Relaxed structures: Tl3Lu on amorphous HfO2

The learned potential PET-MAD made the oxide and the electrode by melting and quenching. DFT then relaxed the atoms toward forces of 0.1 eV/Å.

A periodic stack of oxide and electrode (Hf42Lu11O84Tl31), relaxed in r2SCAN:
168
Lattice="10.5 0 0 0 10.5 0 0 0 27.1225" pbc="T T T"
Hf 5.509 0.271 0.182
O 8.848 3.016 0.156
Hf 3.872 5.709 0.158
O 0.134 10.062 0.188
Hf 2.27 0.303 0.47
O 6.844 9.241 0.732
O 1.236 2.188 0.947
Hf 6.812 7.004 0.873
O 0.019 7.644 1.16
O 4.081 10.027 1.445
O 5.53 5.623 1.49
O 3.256 4.402 1.627
O 0.453 4.678 1.602
O 3.373 7.028 1.787
O 8.847 0.515 1.86
O 6.124 1.084 2.089
O 1.802 9.697 2.104
O 8.268 6.288 2.174
Hf 10.313 9.409 2.25
Hf 1.813 3.353 2.587
Hf 10.197 6.232 2.598
O 6.252 7.821 2.764
Hf 6.965 9.721 2.754
Hf 3.443 8.748 2.967
O 8.653 8.59 3.146
Hf 4.349 5.501 3.174
O 2.744 1.639 3.343
Hf 4.765 1.544 3.516
Hf 9.006 1.664 3.636
O 4.92 3.513 3.636
O 0.785 7.703 3.631
O 0.141 2.931 3.74
O 10.453 0.128 3.935
O 5.133 9.96 3.933
O 2.411 4.774 4.057
O 7.812 3.119 4.206
Hf 7.622 6.985 4.202
O 6.242 5.551 4.293
O 4.013 7.223 4.287
O 9.301 5.702 4.426
O 7.769 0.171 4.523
O 2.479 9.622 4.679
Hf 1.469 0.989 5.087
O 5.523 1.666 5.404
Hf 6.154 3.772 5.382
O 6.416 8.047 5.536
Hf 1.133 8.275 5.534
Hf 9.398 3.976 5.581
O 9.706 1.782 5.727
O 9.597 8.34 5.784
O 2.357 2.541 5.963
Hf 2.388 4.516 6.036
Hf 5.944 10.092 5.992
O 4.482 4.974 6.133
Hf 9.196 10.248 6.154
O 2.426 6.912 6.332
Hf 4.521 7.117 6.26
O 7.705 4.277 6.527
O 0.489 4.635 6.503
O 0.799 10.169 6.479
O 4.573 9.028 7.096
O 7.492 10.229 7.129
Tl 7.488 7.406 8.938
Tl 4.958 1.919 9.049
Tl 4.166 5.941 9.335
Lu 4.524 9.096 9.269
Tl 2.211 0.57 9.648
Tl 7.901 2.341 9.561
Tl 9.683 10.115 9.621
Tl 0.251 2.444 10.837
Lu 3.214 3.484 11.069
Tl 6.849 10.246 11.194
Tl 8.002 4.985 11.311
Tl 0.839 5.431 11.419
Tl 9.361 7.698 11.567
Tl 2.434 8.638 11.698
Tl 5.839 7.296 11.752
Tl 4.152 0.814 12.418
Lu 8.386 2.144 12.826
Tl 5.702 3.707 12.878
Tl 10.279 10.123 13.091
Tl 3.486 5.791 13.168
Tl 1.511 2.447 13.707
Lu 7.712 6.98 14.199
Lu 0.901 7.253 14.242
Lu 4.491 8.658 14.229
Tl 9.739 4.605 14.496
Tl 7.132 10.384 14.628
Lu 4.204 2.102 15.402
Tl 2.102 10.184 15.459
Tl 7.304 2.892 15.709
Tl 5.199 5.206 15.85
Lu 10.102 1.522 16.02
Tl 9.552 8.863 16.167
Tl 2.126 4.357 16.26
Tl 2.819 7.394 16.725
Tl 6.162 8.106 16.74
Tl 8.409 5.876 17.093
Tl 3.961 0.39 17.974
Tl 1.506 2.266 18.356
Lu 0.592 6.078 18.462
Tl 0.99 9.237 18.679
Lu 8.16 8.553 19.148
Lu 4.531 8.176 19.302
O 5.914 2.078 19.771
O 8.46 10.452 20.214
O 0.306 5.416 20.498
O 6.1 9.158 20.466
Hf 4.23 2.779 20.605
Hf 6.592 0.622 20.834
O 7.826 7.178 20.779
O 3.077 4.537 20.897
O 4.911 6.943 21.018
Hf 1.204 3.61 21.079
Hf 10.197 0.198 21.208
O 2.6 2.087 21.516
O 10.309 2.167 21.582
Hf 9.386 6.311 21.705
O 1.591 10.048 21.744
O 4.856 0.905 21.931
O 5.418 4.056 21.855
O 9.974 8.543 22.031
Hf 6.432 7.879 22.143
O 8.599 4.554 22.163
Hf 4.092 5.621 22.33
O 7.327 1.656 22.389
Hf 3.092 0.528 22.72
O 2.353 6.518 22.817
Hf 1.413 8.289 22.801
Hf 7.05 3.59 22.901
O 7.099 9.62 23.045
O 1.073 3.757 23.121
O 9.778 0.372 23.224
O 8.053 7.186 23.388
O 10.478 6.399 23.491
O 3.198 9.111 23.498
O 5.113 7.184 23.603
Hf 10.123 2.382 23.802
O 3.546 4.536 23.996
Hf 9.053 9.016 23.969
Hf 6.807 0.783 24.321
O 2.728 1.559 24.308
O 5.648 2.528 24.427
Hf 1.566 5.288 24.43
O 8.182 2.474 24.506
O 7.192 4.821 24.483
O 0.617 8.848 24.492
O 10.009 4.196 24.964
Hf 8.895 6.008 25.01
Hf 4.172 8.257 25.137
Hf 3.798 2.932 25.288
O 5.361 10.009 25.348
O 8.344 10.382 25.337
O 0.089 1.807 25.712
O 2.722 6.787 25.701
O 9.176 7.899 25.71
Hf 7.048 3.68 26.148
O 2.198 4.059 26.1
O 0.35 6.007 26.146
Hf 0.752 8.025 26.402
O 2.551 9.245 26.36
O 6.901 1.538 26.541
O 5.085 4.157 26.484
O 5.204 7.235 26.598
O 7.786 5.587 26.739
Hf 9.081 0.996 26.871
O 3.851 1.479 26.874
Hf 0.271 3.72 26.88

A periodic stack of oxide and electrode (Hf42Lu11O84Tl31), relaxed in r2SCAN:
168
Lattice="10.5 0 0 0 10.5 0 0 0 25.813" pbc="T T T"
O 1.086 0.589 0.012
Hf 7.875 6.316 0.077
O 9.532 7.947 0.218
O 4.799 1.025 0.25
O 4.636 4.405 0.395
O 4.254 8.665 0.392
O 6.995 8.286 0.452
Hf 8.009 10.097 0.484
O 7.461 1.504 0.779
Hf 2.619 7.313 0.791
O 1.164 5.726 1.024
O 2.835 0.579 1.679
O 9.668 2.414 1.724
O 9.662 10.022 1.792
Hf 0.777 1.026 1.929
O 6.511 6.165 1.862
O 9.165 6.132 1.966
Hf 5.534 8.114 1.959
O 1.653 8.602 2.04
O 5.806 2.878 2.1
O 3.997 6.667 2.09
Hf 10.404 4.263 2.221
Hf 10.169 8.036 2.165
O 6.676 9.95 2.213
Hf 4.756 0.792 2.363
Hf 4.865 4.772 2.443
O 1.438 2.87 2.501
Hf 7.801 2.246 2.713
O 4.285 9.409 3.085
O 8.46 4.074 3.188
O 3.229 4.521 3.608
Hf 7.746 6.078 3.574
O 8.749 8.128 3.623
O 1.235 0.509 3.886
O 3.814 1.72 3.887
O 8.781 0.96 4.014
O 6.253 1.127 4.025
O 0.783 7.429 3.969
O 6.284 7.825 4.008
O 0.485 4.683 4.069
O 6.11 4.944 4.209
Hf 2.322 9.143 4.156
Hf 7.413 9.849 4.3
Hf 2.155 2.789 4.503
Hf 2.032 5.849 4.815
O 3.318 7.371 4.812
O 8.744 6.08 5.32
Hf 10.253 0.535 5.446
O 0.21 2.555 5.465
Hf 4.714 1 5.615
Hf 9.944 7.773 5.608
Hf 5.047 8.079 5.617
O 3.623 9.726 5.597
O 0.877 9.302 5.67
O 8.837 9.557 5.736
O 6.115 9.823 5.845
O 2.401 4.261 6.017
Hf 9.93 4.382 6.08
O 2.81 1.688 6.166
O 5.144 2.905 6.333
Hf 6.269 4.544 6.313
O 0.63 6.193 6.273
O 8.085 3.846 6.466
O 5.664 6.483 6.533
Lu 3.279 3.155 7.607
Tl 9.595 0.835 8.39
Tl 1.952 9.113 8.559
Tl 9.411 7.826 8.774
Tl 0.541 4.481 8.982
Tl 4.69 0.38 9.266
Tl 5.386 4.837 9.333
Tl 7.23 2.417 9.533
Tl 1.679 1.758 10.113
Tl 7.253 9.511 10.224
Tl 4.144 7.608 10.287
Tl 8.288 5.368 10.627
Tl 0.891 6.842 10.95
Tl 10.395 9.971 11.136
Lu 2.922 4.567 11.212
Tl 9.559 2.755 11.522
Tl 4.986 2.336 11.82
Tl 2.844 10.111 11.866
Tl 5.825 6.196 12.439
Lu 8.66 7.789 12.384
Lu 5.643 9.41 12.775
Lu 2.772 7.221 13.406
Tl 1.869 2.414 13.47
Lu 8.758 0.573 13.688
Lu 0.073 5.127 13.663
Tl 7.672 4.192 14.101
Lu 4.389 4.172 14.367
Tl 0.237 8.446 14.529
Tl 5.939 1.285 14.665
Lu 3.03 10.322 15.104
Tl 7.657 8.148 15.307
Tl 4.774 7.421 15.65
Tl 0.361 0.749 15.992
Tl 2.047 5.195 16.112
Tl 3.797 2.335 16.707
Tl 9.461 5.672 16.775
Tl 7.944 0.894 16.864
Tl 6.595 3.718 16.999
Tl 1.986 8.042 17.128
Tl 9.367 8.696 17.956
Lu 6.174 6.566 18.495
Lu 2.524 0.259 18.709
O 4.736 5.208 19.247
O 1.994 2.376 19.273
O 8.956 2.564 19.263
O 6.62 10.065 19.441
Hf 3.761 3.433 19.527
O 0.712 0.176 19.798
Hf 7.346 1.384 19.824
O 5.831 2.791 19.945
O 5.051 7.685 19.949
Hf 0.26 2.137 20.212
Hf 8.48 4.394 20.152
O 10.453 4.27 20.279
O 2.407 4.983 20.261
O 7.387 6.142 20.27
O 3.641 10.113 20.284
Hf 5.376 9.519 20.795
Hf 3.905 6.253 20.853
O 9.925 7.389 20.975
Hf 10.25 9.433 21.007
O 9.04 0.687 21.14
O 3.819 2.293 21.316
Hf 0.77 5.776 21.384
O 2.195 7.32 21.356
O 7.749 3.095 21.536
O 6.327 0.791 21.758
Hf 8.075 7.121 21.938
O 4.27 4.588 22.035
O 0.978 2.072 22.097
Hf 5.726 2.976 22.094
O 9.094 5.261 22.166
O 6.376 8.336 22.291
O 8.805 9.098 22.472
O 0.884 9.453 22.746
Hf 2.734 2.919 22.812
O 1.655 4.691 22.847
O 4.283 6.979 22.871
Hf 7.963 0.685 23.044
O 6.491 4.809 23.007
Hf 2.512 7.995 23.29
O 0.623 6.866 23.502
O 9.263 2.247 23.585
Hf 8.254 4 23.67
O 3.982 9.393 23.754
O 2.614 1.184 23.91
O 6.809 2.291 23.851
O 4.47 3.172 24.006
O 8.256 7.186 23.996
Hf 0.514 1.371 24.083
Hf 4.708 5.301 24.085
Hf 9.991 8.465 24.131
Hf 5.738 8.465 24.215
O 6.908 10.095 24.465
O 9.411 10.442 24.619
O 1.123 3.176 24.8
Hf 0.979 5.147 24.776
O 2.864 6.254 24.815
O 9.511 5.093 25.022
O 5.917 6.58 24.971
O 1.779 8.655 25.134
O 7.27 4.317 25.525
Hf 3.065 10.48 25.482
Hf 5.835 2.758 25.702

A periodic stack of oxide and electrode (Hf42Lu11O84Tl31), relaxed in r2SCAN:
168
Lattice="10.5 0 0 0 10.5 0 0 0 26.8377" pbc="T T T"
O 6.337 0.472 0.007
O 0.994 0.794 0.111
Hf 0.756 4.366 0.093
O 9.63 5.711 0.818
Hf 6.204 8.998 0.765
O 7.063 5.051 0.947
O 1.756 5.993 0.921
Hf 0.307 7.675 0.993
O 7.961 2.184 1.058
O 4.301 5.74 1.092
O 10.132 3.168 1.162
O 4.79 2.458 1.258
O 2.437 3.458 1.259
Hf 9.941 1.017 1.411
O 3.527 0.227 1.544
O 9.902 9.482 1.508
O 2.009 8.768 1.646
O 7.744 7.743 1.674
Hf 6.244 1.36 2.045
Hf 8.453 4.039 2.071
Hf 5.991 6.38 2.095
O 5.014 8.263 2.189
O 7.112 10.054 2.358
Hf 2.965 5.164 2.578
O 1.002 1.394 2.662
Hf 3.069 1.869 2.804
O 10.255 7.364 2.938
Hf 3.438 9.207 3.085
Hf 8.766 9.013 3.199
O 6.958 2.805 3.298
O 3.961 3.616 3.39
O 9.205 0.665 3.491
O 4.872 0.846 3.537
O 7.292 5.436 3.491
O 4.61 5.971 3.661
O 9.406 3.669 3.803
O 1.402 5.194 3.895
O 2.628 7.46 3.854
O 2.571 0.176 4.167
Hf 0.598 0.691 4.521
Hf 0.758 7.234 4.693
O 8.067 7.9 4.659
O 0.146 9.216 4.725
O 1.954 2.545 4.839
Hf 5.495 4.285 4.78
Hf 8.098 2.19 4.959
O 4.508 8.914 5.04
Hf 0.418 3.95 5.155
Hf 7.914 6.079 5.322
Hf 4.016 6.952 5.449
Hf 4.96 0.434 5.55
O 6.937 0.741 5.632
O 4.951 2.555 5.603
O 9.994 5.842 5.637
O 10.01 2.015 5.694
O 7.41 3.929 5.716
O 5.96 6.193 5.782
O 3.841 4.831 5.917
O 2.149 6.991 6.382
Hf 3.173 2.912 6.543
O 3.52 0.981 6.851
O 1.368 4.033 6.98
Tl 6.94 8.036 7.935
Lu 1.716 5.767 8.077
Tl 4.332 4.217 9.172
Tl 9.853 7.939 9.177
Tl 7.424 0.253 9.398
Tl 4.271 8.236 9.592
Tl 9.262 2.859 10.124
Tl 7.171 5.721 10.168
Tl 1.99 0.775 10.336
Tl 6.242 2.789 11.053
Tl 1.935 3.791 11.178
Tl 10.031 5.709 11.406
Lu 1.893 7.944 11.479
Tl 9.764 10.223 11.478
Tl 7.111 8.454 11.565
Tl 4.321 5.784 11.845
Tl 4.471 0.016 12.001
Lu 7.282 0.883 13.208
Lu 4.265 3.029 13.372
Lu 7.461 4.959 13.435
Lu 1.354 0.576 13.551
Lu 9.528 8.079 13.608
Lu 4.932 7.997 13.742
Tl 9.696 2.902 13.856
Lu 1.347 5.204 13.904
Tl 1.973 8.112 14.696
Tl 4.275 0.569 15.346
Tl 5.227 5.373 15.5
Tl 6.66 2.532 15.716
Tl 7.278 7.721 15.739
Tl 8.815 10.494 15.716
Tl 2.078 2.741 15.793
Tl 9.727 6.013 16.039
Tl 1.084 10.38 16.629
Tl 2.451 5.819 16.771
Tl 4.395 8.38 16.862
Tl 9.787 2.857 17.142
Tl 7.359 4.863 17.796
Lu 4.288 3.56 17.946
Tl 6.652 0.28 18.004
Tl 3.528 0.476 18.51
Lu 1.691 8.137 18.873
O 4.053 4.143 19.958
O 0.559 6.742 20.178
O 3.239 7.607 20.221
O 0.869 2.836 20.341
O 0.665 9.682 20.35
O 6.031 6.246 20.405
O 6.367 2.732 20.79
O 8.508 8.244 20.829
Hf 0.567 4.704 20.934
O 5.569 9.38 20.917
Hf 4.05 5.952 21.043
Hf 7.096 4.633 21.077
Hf 0.506 1.085 21.21
O 9.081 4.804 21.196
O 9.056 1.147 21.475
Hf 4.311 2.647 21.526
Hf 6.735 7.891 21.485
Hf 10.346 8.147 21.47
Hf 3.665 9.205 21.479
O 2.976 0.777 21.578
O 2.347 5.213 21.901
Hf 7.294 1.632 22.31
O 5.124 4.515 22.344
O 4.704 7.407 22.459
O 1.803 8.548 22.475
O 5.292 1.466 22.75
O 7.307 5.975 22.717
O 0.344 3.962 22.839
O 7.598 3.484 23.037
O 10.289 6.688 23.016
O 0.909 1.282 23.174
O 3.167 2.937 23.282
O 6.991 8.729 23.346
O 9.866 9.186 23.426
O 4.082 9.674 23.502
Hf 9.256 5.007 23.571
Hf 2.978 0.873 23.697
Hf 2 4.605 23.916
O 7.563 0.725 24.143
Hf 6.12 4.804 24.148
O 2.499 6.605 24.344
Hf 1.031 8.069 24.258
Hf 5.28 8.278 24.306
Hf 8.455 9.393 24.767
O 1.675 10.094 24.809
O 5.158 6.347 24.986
Hf 0.203 1.449 25.095
O 0.301 5.186 25.105
O 7.873 5.333 25.097
O 9.209 2.797 25.157
O 5.809 3.199 25.447
O 1.51 2.926 25.486
O 3.598 1.093 25.673
O 3.226 4.664 25.678
Hf 7.468 1.889 25.823
O 6.989 8.352 25.777
O 9.583 7.94 25.963
O 9.116 0.393 26.098
O 1.731 8.029 26.232
O 4.306 8.641 26.205
Hf 3.399 6.631 26.305
Hf 3.853 2.895 26.444
Hf 7.959 6.592 26.675
Hf 2.558 9.941 26.761

A periodic stack of oxide and electrode (Hf42Lu11O84Tl31), relaxed in r2SCAN:
168
Lattice="10.5 0 0 0 10.5 0 0 0 26.3614" pbc="T T T"
O 9.173 0.564 0.077
O 8.744 8.528 0.149
O 4.483 0.478 0.258
Hf 2.995 2.061 0.322
Hf 2.777 7.379 0.323
O 0.96 1.733 0.48
O 8.48 3.091 0.82
Hf 7.088 7.346 0.836
O 8.858 6.107 0.965
O 3.854 5.969 1.191
O 1.159 6.551 1.187
O 6.938 10.328 1.212
O 5.266 3.017 1.368
O 2.929 8.998 1.498
O 2.606 3.546 1.621
O 6.499 5.473 1.702
Hf 7.01 1.911 1.783
O 0.456 9.787 1.801
O 5.458 7.995 1.911
Hf 4.823 9.945 1.946
Hf 8.975 9.706 2.115
O 3.081 1.095 2.296
Hf 8.675 4.626 2.276
Hf 2.013 5.251 2.585
O 8.01 8.006 2.63
O 0.013 3.918 2.726
O 8.495 0.932 2.947
O 5.604 1.097 3.109
O 7.429 3.278 3.146
Hf 4.973 5.959 3.051
Hf 4.003 2.973 3.242
Hf 1.938 10.178 3.231
O 3.104 6.584 3.919
O 4.012 9.681 3.871
O 8.251 5.529 4.146
O 0.862 1.066 4.188
O 0.588 5.969 4.213
O 9.495 9.39 4.222
O 2.355 3.931 4.28
O 5.354 4.32 4.258
Hf 0.504 2.971 4.438
Hf 7.487 7.929 4.524
O 5.604 7.258 4.692
O 6.94 9.792 4.846
O 1.78 8.943 4.948
Hf 8.531 0.685 4.997
O 3.868 1.913 4.986
O 9.102 2.664 5.048
Hf 7.139 3.7 5.137
Hf 5.175 0.543 5.152
Hf 3.788 8.097 5.324
O 6.788 1.753 5.617
Hf 1.972 5.6 5.643
Hf 9.517 5.637 5.815
O 8.763 7.558 5.991
Hf 0.047 8.728 6.017
O 0.515 4.198 6.15
O 4.533 9.611 6.537
O 7.963 4.697 6.61
O 3.308 6.728 6.603
O 0.572 6.84 6.617
O 9.368 10.382 6.676
Tl 4.411 3.746 8.424
Lu 4.559 9.754 8.667
Lu 8.762 10.449 8.729
Tl 2.063 1.904 8.755
Tl 1.416 9.229 8.854
Tl 8.576 7.317 9.217
Tl 4.924 6.6 9.326
Tl 6.381 1.761 9.375
Tl 8.148 4.331 10.007
Tl 10.149 2.037 10.633
Tl 6.631 9.509 10.986
Tl 3.732 1.021 11.226
Tl 2.989 8.142 11.261
Tl 9.997 9.375 11.264
Tl 1.698 4.05 11.539
Tl 4.984 3.974 11.786
Tl 7.017 6.628 11.989
Lu 7.297 1.867 12.379
Tl 0.176 6.749 12.736
Lu 3.296 5.963 13.436
Tl 1.583 9.818 13.491
Lu 4.732 9.538 13.618
Tl 8.522 4.47 13.755
Lu 8.461 9.44 13.81
Tl 10.269 1.843 13.953
Lu 2.999 2.071 14.121
Tl 6.149 7.081 14.866
Tl 6.37 1.257 15.178
Tl 1.247 4.424 15.283
Tl 4.806 4.081 15.566
Lu 9.574 6.892 15.749
Tl 2.284 7.708 15.851
Tl 0.056 9.85 16.343
Tl 3.804 0.277 16.468
Tl 7.312 4.752 16.782
Tl 7.367 9.201 16.775
Lu 8.716 1.859 16.896
Tl 4.817 7.521 17.64
Tl 1.349 2.136 17.814
Tl 10.273 4.877 17.953
Lu 5.991 0.601 18.871
Lu 2.285 9.86 18.885
O 8.084 1.574 18.981
O 7.442 4.614 19.61
O 0.334 9.36 19.677
Hf 9.976 0.769 19.888
O 5.649 2.372 20.106
O 2.955 4.45 20.204
O 3.469 0.753 20.3
O 1.335 6.311 20.253
O 3.201 8.52 20.408
Hf 7.575 2.957 20.597
O 5.378 6.3 20.594
Hf 3.449 6.464 20.552
Hf 10.33 7.584 20.645
O 5.917 9.805 20.6
O 8.262 7.809 20.659
Hf 0.838 4.301 20.79
Hf 3.794 2.784 20.889
O 9.614 2.652 20.992
Hf 7.304 5.993 21.021
O 8.575 10.464 21.1
O 9.58 5.614 21.331
Hf 4.108 9.866 21.568
O 0.44 0.686 21.84
O 2.013 2.712 21.857
Hf 7.271 9.091 21.929
O 7.534 4.415 22.291
O 7.186 1.834 22.396
O 0.4 8.068 22.39
O 4.417 3.707 22.604
O 3.202 6.585 22.56
O 6.854 7.175 22.746
Hf 9.182 1.088 22.799
O 0.919 4.785 22.809
O 2.628 9.64 23.042
O 4.112 1.118 23.09
O 5.368 9.161 23.088
Hf 1.829 1.203 23.271
Hf 9.415 4.86 23.323
Hf 1.899 7.789 23.602
O 8.23 9.91 23.6
Hf 5.826 2.571 23.693
O 9.236 2.827 23.911
Hf 2.78 4.48 23.919
O 9.32 6.594 24.194
Hf 5.478 7.196 24.208
O 0.08 0.71 24.357
O 1.733 2.844 24.577
O 4.385 5.569 24.721
Hf 4.39 10.199 24.722
O 6.19 0.851 24.79
O 1.863 6.141 24.951
O 3.691 8.208 24.968
O 6.665 3.624 25.081
O 2.476 0.39 25.267
O 4.069 3.207 25.321
O 10.227 4.603 25.542
O 0.984 8.4 25.467
Hf 7.608 10.064 25.521
O 6.567 6.241 25.599
O 6.129 8.696 25.573
Hf 9.983 2.683 25.806
Hf 10.234 6.597 25.945
Hf 0.65 10.319 26.131
Hf 5.43 4.577 26.265

A periodic stack of oxide and electrode (Hf42Lu11O84Tl31), relaxed in r2SCAN:
168
Lattice="10.5 0 0 0 10.5 0 0 0 26.9397" pbc="T T T"
Hf 6.03 3.795 0.036
Hf 7.264 6.869 0.044
Hf 4.825 10.204 0.233
Hf 1.362 1.167 0.437
Hf 0.264 8.565 0.528
O 7.936 5.037 0.727
Hf 7.955 1.066 0.783
O 9.883 2.01 0.76
O 5.854 1.866 0.929
O 0.32 4.536 1.043
O 9.159 9.844 1.446
O 1.755 7.483 1.477
O 1.394 9.961 1.621
O 6.582 10.135 1.705
O 2.643 5.099 1.785
O 4.188 9.144 1.929
O 5.803 4.386 2.025
O 7.207 7.183 2.068
O 9.967 7.347 2.248
O 1.468 2.135 2.284
O 7.939 2.577 2.305
Hf 0.989 5.828 2.626
Hf 9.98 2.921 2.652
Hf 7.54 5.232 2.945
Hf 8.579 8.576 2.852
Hf 2.452 8.839 2.901
Hf 5.754 2.562 2.97
O 4.2 1.034 3.081
O 9.484 4.801 3.156
Hf 5.507 9.946 3.417
Hf 2.541 1.915 3.907
O 1.269 4.022 4.052
O 1.58 7.302 4.135
O 9.6 1.744 4.211
O 4.15 3.22 4.243
O 1.778 10.433 4.16
O 6.497 1.139 4.289
O 7.121 9.012 4.275
O 6.81 3.815 4.37
O 4.137 8.777 4.47
O 9.792 9.053 4.583
O 7.865 6.293 4.683
Hf 0.094 0.365 5.348
Hf 7.694 2.296 5.599
O 1.419 1.911 5.702
Hf 4.771 4.073 5.929
O 4.972 6.028 5.859
Hf 0.67 7.79 5.894
Hf 1.039 3.908 5.995
O 9.253 3.669 6.142
Hf 7.862 9.078 6.131
Hf 4.407 7.842 6.191
O 8.537 0.463 6.267
Hf 8.72 5.654 6.323
O 0.296 5.814 6.261
O 2.905 4.087 6.601
O 6.163 2.856 6.706
O 9.139 7.649 6.696
O 6.048 8.744 6.826
O 2.517 7.908 6.927
O 0.632 9.629 6.858
Lu 1.795 9.18 8.667
Tl 7.831 5.352 9.329
Tl 8.488 2.439 9.544
Tl 2.121 1.815 9.606
Tl 9.924 7.429 10.004
Tl 10.081 0.03 10.344
Tl 7.141 9.088 10.3
Tl 2.474 6.775 10.696
Tl 4.214 9.368 10.713
Tl 0.48 4.252 10.789
Tl 5.555 6.116 11.505
Tl 5.46 2.505 12.086
Tl 2.666 0.872 12.548
Lu 8.192 4.522 12.493
Tl 8.166 1.144 12.6
Lu 2.887 4.2 12.901
Tl 8.056 7.734 13.061
Tl 0.567 6.395 13.234
Lu 0.233 9.628 13.263
Lu 3.761 7.518 13.672
Tl 5.595 10.105 13.748
Tl 0.138 2.612 13.873
Tl 5.532 4.788 14.568
Tl 3.62 2.285 15.314
Lu 7.418 2.343 15.456
Tl 9.089 5.019 15.566
Tl 2.347 9.823 15.591
Tl 9.003 10.061 15.776
Tl 6.852 7.435 16.06
Lu 0.452 7.457 16.087
Tl 1.927 4.685 16.231
Tl 3.843 7.102 16.797
Tl 4.987 10.437 16.923
Tl 10.239 2.296 17.05
Tl 5.548 3.631 17.594
Tl 8.971 8.247 18.3
Lu 2.825 2.102 18.565
Lu 9.117 5.099 18.654
Tl 1.746 8.656 18.751
Lu 7.191 0.371 19.063
Tl 10.213 0.511 19.522
O 7.311 5.457 19.651
Lu 3.845 5.458 19.774
O 2.437 3.727 20.139
O 0.202 5.437 20.208
O 9.004 3.476 20.269
O 3.649 1.329 20.46
O 5.159 7.011 20.624
Hf 7.256 7.296 20.644
O 6.638 9.419 20.605
O 6.6 1.678 20.697
Hf 0.456 3.457 20.836
Hf 7.105 3.779 20.983
O 5.003 4.139 21.139
Hf 0.46 7.176 21.089
Hf 2.082 0.034 21.177
O 9.094 8.03 21.434
O 2.593 6.218 21.731
O 3.786 9.596 21.729
Hf 3.584 2.885 21.813
Hf 5.632 0.185 21.89
O 1.617 1.933 21.965
O 7.311 5.828 22.135
Hf 4.128 7.662 22.193
Hf 9.467 10.004 22.376
O 0.63 4.116 22.749
O 0.96 9.598 22.768
O 7.514 3.434 22.922
O 4.684 1.673 22.986
O 7.33 0.323 23.143
O 9.761 1.309 23.131
O 0.3 6.732 23.092
O 5.546 8.889 23.318
O 4.938 6.263 23.597
O 2.908 3.598 23.742
Hf 1.905 5.623 23.754
Hf 0.901 2.413 23.927
Hf 6.712 5.234 23.943
O 2.85 7.715 23.859
O 9.011 8.942 24.033
O 2.373 0.913 24.357
Hf 7.885 2.03 24.387
Hf 9.543 7.051 24.69
O 7.326 7.264 24.68
Hf 7.019 9.347 24.66
Hf 1.871 9.41 24.709
O 5.953 3.335 24.846
O 9.666 2.804 24.913
Hf 4.053 2.031 25.04
O 8.46 5.246 25.098
O 5.379 0.504 25.345
Hf 4.402 7.266 25.321
O 0.568 5.177 25.371
O 0.753 7.889 25.546
O 2.998 5.909 25.619
O 7.93 0.337 25.81
O 3.466 8.998 25.979
O 1.484 2.78 26.063
O 0.63 10.261 26.147
O 5.729 5.77 26.166
O 7.775 2.801 26.419
Hf 9.525 4.073 26.445
O 5.954 8.498 26.391
O 4.025 3.519 26.567
O 9.056 7.613 26.646
O 3.326 1.01 26.923
Hf 2.27 4.543 26.892
